Relaxed surfaces of ScAsTe3 (P21/m)

Miller indices refer to the conventional cell with roughly a = 7.1 Å, b = 4.0 Å, c = 10.4 Å, beta = 90.3°. A slab's termination, or an adsorbate's site, needn't be the most stable one. Unless it was free, the lattice is the bulk crystal's, which may come from another functional.

A (001) slab (4 As, 4 Sc and 12 Te atoms), relaxed in r2SCAN+rVV10:
20
Lattice="4.0346 0 0 0 7.1537 0 0 0 32.3882" pbc="T T F"
Te 1.009 3.001 7.447
Te 3.026 6.633 7.507
As 3.026 4.297 8.763
Sc 1.009 0.594 9.315
Te 3.026 1.866 10.981
Te 1.009 5.406 10.988
Sc 3.026 6.678 12.654
As 1.009 2.98 13.191
Te 1.009 0.646 14.463
Te 3.026 4.265 14.519
Te 1.009 2.888 17.869
Te 3.026 6.508 17.926
As 3.026 4.173 19.197
Sc 1.009 0.476 19.734
Te 3.026 1.748 21.401
Te 1.009 5.288 21.407
Sc 3.026 6.559 23.073
As 1.009 2.857 23.625
Te 1.009 0.521 24.881
Te 3.026 4.152 24.941
